Relaxed surfaces of NaRh3O6 (Cmcm)

Miller indices refer to the conventional cell with roughly a = 9.2 Å, b = 5.3 Å, c = 10.8 Å. A slab's termination, or an adsorbate's site, needn't be the most stable one. Unless it was free, the lattice is the bulk crystal's, which may come from another functional.

A (001) slab with O added as an adsorbate (4 Na, 25 O and 12 Rh atoms), relaxed in RPBE with the first 27 atoms held:
41
Lattice="5.3682 0 0 -0.0313 9.316 0 0 0 26.3402" pbc="T T F"
Na 0.86 7.748 6.538
O 1.791 3.1 8.05
O 4.454 7.765 8.043
O 1.753 9.295 8.02
O 4.476 1.549 8.126
O 4.458 4.666 8.107
O 1.757 6.225 8.057
Rh 2.665 1.55 9.014
Rh 0.013 3.118 9.017
Rh 2.661 4.644 9.018
Rh 0.006 0.007 9.06
Rh 5.333 6.205 9.065
Rh 2.665 7.77 9.061
O 3.586 0.022 10.015
O 0.878 1.566 10.028
O 3.571 3.086 9.98
O 0.889 4.676 10.034
O 3.528 6.202 10.016
O 0.883 7.755 10.021
Na 4.475 1.549 11.912
Na 1.775 6.207 11.928
O 3.588 0.018 13.806
O 0.859 1.544 13.824
O 3.583 3.097 13.819
O 0.886 4.68 13.825
O 3.546 6.224 13.812
O 0.871 7.744 13.86
Rh 2.673 1.543 14.795
Rh 5.348 3.114 14.776
Rh 2.682 4.67 14.799
Rh 5.337 6.213 14.831
Rh 2.685 7.773 14.827
Rh 5.331 9.299 14.827
O 1.798 -0.001 15.717
O 1.782 6.212 15.707
O 4.461 1.562 15.769
O 4.456 4.647 15.805
O 4.461 7.759 15.796
O 1.758 3.107 15.875
O 1.75 3.105 17.289
Na 4.246 3.1 17.609

A (001) slab with O added as an adsorbate (4 Na, 25 O and 12 Rh atoms), relaxed in RPBE with the first 27 atoms held:
41
Lattice="5.3682 0 0 -0.0313 9.316 0 0 0 26.3402" pbc="T T F"
Na 0.86 7.748 6.538
O 1.791 3.1 8.05
O 4.454 7.765 8.043
O 1.753 9.295 8.02
O 4.476 1.549 8.126
O 4.458 4.666 8.107
O 1.757 6.225 8.057
Rh 2.665 1.55 9.014
Rh 0.013 3.118 9.017
Rh 2.661 4.644 9.018
Rh 0.006 0.007 9.06
Rh 5.333 6.205 9.065
Rh 2.665 7.77 9.061
O 3.586 0.022 10.015
O 0.878 1.566 10.028
O 3.571 3.086 9.98
O 0.889 4.676 10.034
O 3.528 6.202 10.016
O 0.883 7.755 10.021
Na 4.475 1.549 11.912
Na 1.775 6.207 11.928
O 3.588 0.018 13.806
O 0.859 1.544 13.824
O 3.583 3.097 13.819
O 0.886 4.68 13.825
O 3.546 6.224 13.812
O 0.871 7.744 13.86
Rh 2.681 1.539 14.756
Rh 0.02 3.066 14.842
Rh 2.657 4.697 14.817
Rh 5.3 6.257 14.83
Rh 2.667 7.789 14.819
Rh 5.333 9.304 14.796
O 1.735 6.242 15.717
O 1.783 0.012 15.752
O 4.462 1.504 15.783
O 1.825 3.068 15.788
O 4.451 7.817 15.789
O 4.188 5.147 16.158
O 4.876 3.995 16.593
Na 3.274 2.547 17.49

A (001) slab with Cl added as an adsorbate (1 Cl, 4 Na, 24 O and 12 Rh atoms), relaxed in RPBE with the first 27 atoms held:
41
Lattice="5.3682 0 0 -0.0313 9.316 0 0 0 26.3402" pbc="T T F"
Na 0.86 7.748 6.538
O 1.791 3.1 8.05
O 4.454 7.765 8.043
O 1.753 9.295 8.02
O 4.476 1.549 8.126
O 4.458 4.666 8.107
O 1.757 6.225 8.057
Rh 2.665 1.55 9.014
Rh 0.013 3.118 9.017
Rh 2.661 4.644 9.018
Rh 0.006 0.007 9.06
Rh 5.333 6.205 9.065
Rh 2.665 7.77 9.061
O 3.586 0.022 10.015
O 0.878 1.566 10.028
O 3.571 3.086 9.98
O 0.889 4.676 10.034
O 3.528 6.202 10.016
O 0.883 7.755 10.021
Na 4.475 1.549 11.912
Na 1.775 6.207 11.928
O 3.588 0.018 13.806
O 0.859 1.544 13.824
O 3.583 3.097 13.819
O 0.886 4.68 13.825
O 3.546 6.224 13.812
O 0.871 7.744 13.86
Rh 2.677 1.55 14.812
Rh 5.35 3.118 14.813
Rh 2.689 4.661 14.81
Rh 5.328 6.2 14.826
Rh 2.673 7.776 14.824
Rh 5.328 9.307 14.826
O 1.786 0.003 15.728
O 4.471 1.558 15.742
O 1.779 3.111 15.686
O 1.766 6.208 15.696
O 4.46 4.648 15.84
O 4.454 7.755 15.775
Na 4.444 4.5 18.399
Cl 1.759 4.451 18.868

A (001) slab with Cl added as an adsorbate (1 Cl, 4 Na, 24 O and 12 Rh atoms), relaxed in RPBE with the first 27 atoms held:
41
Lattice="5.3682 0 0 -0.0313 9.316 0 0 0 26.3402" pbc="T T F"
Na 0.86 7.748 6.538
O 1.791 3.1 8.05
O 4.454 7.765 8.043
O 1.753 9.295 8.02
O 4.476 1.549 8.126
O 4.458 4.666 8.107
O 1.757 6.225 8.057
Rh 2.665 1.55 9.014
Rh 0.013 3.118 9.017
Rh 2.661 4.644 9.018
Rh 0.006 0.007 9.06
Rh 5.333 6.205 9.065
Rh 2.665 7.77 9.061
O 3.586 0.022 10.015
O 0.878 1.566 10.028
O 3.571 3.086 9.98
O 0.889 4.676 10.034
O 3.528 6.202 10.016
O 0.883 7.755 10.021
Na 4.475 1.549 11.912
Na 1.775 6.207 11.928
O 3.588 0.018 13.806
O 0.859 1.544 13.824
O 3.583 3.097 13.819
O 0.886 4.68 13.825
O 3.546 6.224 13.812
O 0.871 7.744 13.86
Rh 2.681 1.554 14.805
Rh 5.35 3.11 14.812
Rh 2.687 4.662 14.816
Rh 5.33 6.204 14.828
Rh 2.676 7.772 14.824
Rh 5.322 9.309 14.822
O 1.782 0.007 15.7
O 1.777 3.105 15.685
O 1.768 6.211 15.709
O 4.468 1.556 15.803
O 4.465 4.647 15.782
O 4.454 7.76 15.783
Na 4.452 1.681 18.388
Cl 1.767 1.705 18.861

A (001) slab (4 Na, 24 O and 12 Rh atoms), relaxed in RPBE with the first 27 atoms held:
40
Lattice="5.3682 0 0 -0.0313 9.316 0 0 0 26.3402" pbc="T T F"
Na 0.86 7.748 6.538
O 1.791 3.1 8.05
O 4.454 7.765 8.043
O 1.753 9.295 8.02
O 4.476 1.549 8.126
O 4.458 4.666 8.107
O 1.757 6.225 8.057
Rh 2.665 1.55 9.014
Rh 0.013 3.118 9.017
Rh 2.661 4.644 9.018
Rh 0.006 0.007 9.06
Rh 5.333 6.205 9.065
Rh 2.665 7.77 9.061
O 3.586 0.022 10.015
O 0.878 1.566 10.028
O 3.571 3.086 9.98
O 0.889 4.676 10.034
O 3.528 6.202 10.016
O 0.883 7.755 10.021
Na 4.475 1.549 11.912
Na 1.775 6.207 11.928
O 3.588 0.018 13.806
O 0.859 1.544 13.824
O 3.583 3.097 13.819
O 0.886 4.68 13.825
O 3.546 6.224 13.812
O 0.871 7.744 13.86
Rh 2.665 1.548 14.774
Rh -0.003 3.112 14.779
Rh 2.676 4.666 14.78
Rh 5.334 6.208 14.826
Rh 2.682 7.776 14.823
Rh 5.329 9.301 14.822
O 1.79 0.008 15.73
O 1.777 6.207 15.714
O 4.458 1.566 15.783
O 1.786 3.107 15.795
O 4.453 4.637 15.821
O 4.46 7.757 15.791
Na 3.562 3.089 17.301
